Relaxed crystal structures

CaSiP2 (Fdd2), relaxed in r2SCAN+rVV10:
{"group": "Fdd2", "cell": {"a": 9.632, "b": 8.671, "c": 8.272}, "sites": [["Ca", "8a", 0, 0, 0.04], ["Si", "8a", 0, 0, 0.4797], ["P", "16b", 0.2893, 0.9683, 0.0916]]}

CaMgSi2P4 (I-4), relaxed in r2SCAN:
{"group": "I-4", "cell": {"a": 6.256, "c": 8.686}, "sites": [["Ca", "2a", 0, 0, 0], ["Mg", "2c", 0, 0.5, 0.25], ["Si", "2b", 0, 0, 0.5], ["Si", "2d", 0, 0.5, 0.75], ["P", "8g", 0.313, 0.2639, 0.1356]]}

CaMgSi2P4 (I-4), relaxed in r2SCAN+rVV10:
{"group": "I-4", "cell": {"a": 6.275, "c": 8.505}, "sites": [["Ca", "2a", 0, 0, 0], ["Mg", "2c", 0, 0.5, 0.25], ["Si", "2b", 0, 0, 0.5], ["Si", "2d", 0, 0.5, 0.75], ["P", "8g", 0.3127, 0.2643, 0.1365]]}

SrSiP2 (I-42d), relaxed in r2SCAN+rVV10:
{"group": "I-42d", "cell": {"a": 6.844, "c": 7.751}, "sites": [["Sr", "4a", 0, 0, 0], ["Si", "4b", 0, 0, 0.5], ["P", "8d", 0.3415, 0.25, 0.125]]}

NaAlSi2P4 (I-4), relaxed in r2SCAN:
{"group": "I-4", "cell": {"a": 5.63, "c": 10.383}, "sites": [["Na", "2a", 0, 0, 0], ["Al", "2c", 0, 0.5, 0.25], ["Si", "2b", 0, 0, 0.5], ["Si", "2d", 0, 0.5, 0.75], ["P", "8g", 0.2879, 0.2659, 0.1314]]}

CaMgSi2P4 (C2), relaxed in r2SCAN+rVV10:
{"group": "C2", "cell": {"a": 8.413, "b": 8.544, "c": 6.25, "beta": 132.3}, "sites": [["Ca", "2a", 0, 0.955, 0], ["Mg", "2b", 0, 0.729, 0.5], ["Si", "2a", 0, 0.5082, 0], ["Si", "2b", 0, 0.2564, 0.5], ["P", "4c", 0.2522, 0.1485, 0.9446], ["P", "4c", 0.6889, 0.8854, 0.421]]}

CsSiPTe (Cc), relaxed in r2SCAN+rVV10:
{"group": "Cc", "cell": {"a": 8.075, "b": 12.526, "c": 6.139, "beta": 114.89}, "sites": [["Cs", "4a", 0.035, 0.3614, 0.267], ["Si", "4a", 0.0124, -0.002, 0.2133], ["P", "4a", 0.8596, 0.9111, 0.8764], ["Te", "4a", 0.2178, 0.1162, 0.0813]]}

CsSiPTe (P-1), relaxed in r2SCAN+rVV10:
{"group": "P-1", "cell": {"a": 7.654, "b": 7.408, "c": 6.234, "alpha": 79.84, "beta": 104.62, "gamma": 59.95}, "sites": [["Cs", "2i", 0.4021, 0.323, 0.2422], ["Si", "2i", -0.0019, -0.0008, 0.2124], ["P", "2i", 0.279, 0.9015, 0.1101], ["Te", "2i", 0.9656, 0.2765, 0.4267]]}

KSiPTe (Cc), relaxed in r2SCAN+rVV10:
{"group": "Cc", "cell": {"a": 8.308, "b": 10.736, "c": 6.173, "beta": 119.35}, "sites": [["K", "4a", 0.04, 0.3696, 0.27], ["Si", "4a", 0.0349, -0.0052, 0.1908], ["P", "4a", 0.8716, 0.904, 0.8278], ["Te", "4a", 0.2464, 0.1344, 0.0913]]}

CsSiPTe (C2/m), relaxed in r2SCAN+rVV10:
{"group": "C2/m", "cell": {"a": 14.517, "b": 6.178, "c": 7.848, "beta": 127.02}, "sites": [["Cs", "4i", 0.3342, 0, 0.4191], ["Si", "4g", 0, 0.2124, 0], ["P", "4i", 0.0418, 0, 0.2626], ["Te", "4i", 0.1462, 0.5, 0.0526]]}

SrCaSi2P4 (I-4), relaxed in r2SCAN:
{"group": "I-4", "cell": {"a": 6.72, "c": 7.916}, "sites": [["Ca", "2a", 0, 0, 0], ["Sr", "2c", 0, 0.5, 0.25], ["Si", "2b", 0, 0, 0.5], ["Si", "2d", 0, 0.5, 0.75], ["P", "8g", 0.3351, 0.2437, 0.1182]]}

SrCaSi2P4 (I-4), relaxed in r2SCAN+rVV10:
{"group": "I-4", "cell": {"a": 6.719, "c": 7.808}, "sites": [["Ca", "2a", 0, 0, 0], ["Sr", "2c", 0, 0.5, 0.25], ["Si", "2b", 0, 0, 0.5], ["Si", "2d", 0, 0.5, 0.75], ["P", "8g", 0.3343, 0.2437, 0.1181]]}

CsSiPTe (C2), relaxed in r2SCAN+rVV10:
{"group": "C2", "cell": {"a": 7.56, "b": 12.948, "c": 6.173, "beta": 114.21}, "sites": [["Cs", "2a", 0, 0.376, 0], ["Cs", "2b", 0, 0.6416, 0.5], ["Si", "2a", 0, -0.0066, 0], ["Si", "2b", 0, -0.0043, 0.5], ["P", "4c", 0.8527, 0.9015, 0.6731], ["Te", "4c", 0.184, 0.1225, 0.8447]]}

CsSiPTe (P21/c), relaxed in r2SCAN+rVV10:
{"group": "P2_1/c", "cell": {"a": 10.039, "b": 6.389, "c": 7.766, "beta": 100.15}, "sites": [["Cs", "4e", 0.3512, 0.7504, -0.034], ["Si", "4e", 0.0729, 0.1592, 0.1507], ["P", "4e", 0.9589, 0.196, 0.8583], ["Te", "4e", 0.3136, 0.249, 0.212]]}

CsSiPTe (C2), relaxed in r2SCAN+rVV10:
{"group": "C2", "cell": {"a": 11.123, "b": 11.112, "c": 8.924, "beta": 109.74}, "sites": [["Cs", "4c", 0.8239, 0.25, 0.2807], ["Cs", "4c", 0.0734, 0.5029, 0.263], ["Si", "4c", 0.1531, 0.1217, 0.1211], ["Si", "4c", 0.9173, 0.883, 0.1307], ["P", "2a", 0, 0.2496, 0], ["P", "2a", 0, 0.7576, 0], ["P", "4c", 0.2437, 0.0018, -0.0072], ["Te", "4c", 0.1003, 0.0055, 0.3441], ["Te", "4c", 0.3353, 0.247, 0.3129]]}

CsSiPTe (I-4), relaxed in r2SCAN+rVV10:
{"group": "I-4", "cell": {"a": 13.397, "c": 6.738}, "sites": [["Cs", "8g", 0.3492, 0.1856, 0.7963], ["Si", "8g", 0.1099, 0.0225, 0.1483], ["P", "8g", 0.1244, 0.0268, 0.8079], ["Te", "8g", 0.2767, 0.0551, 0.2846]]}
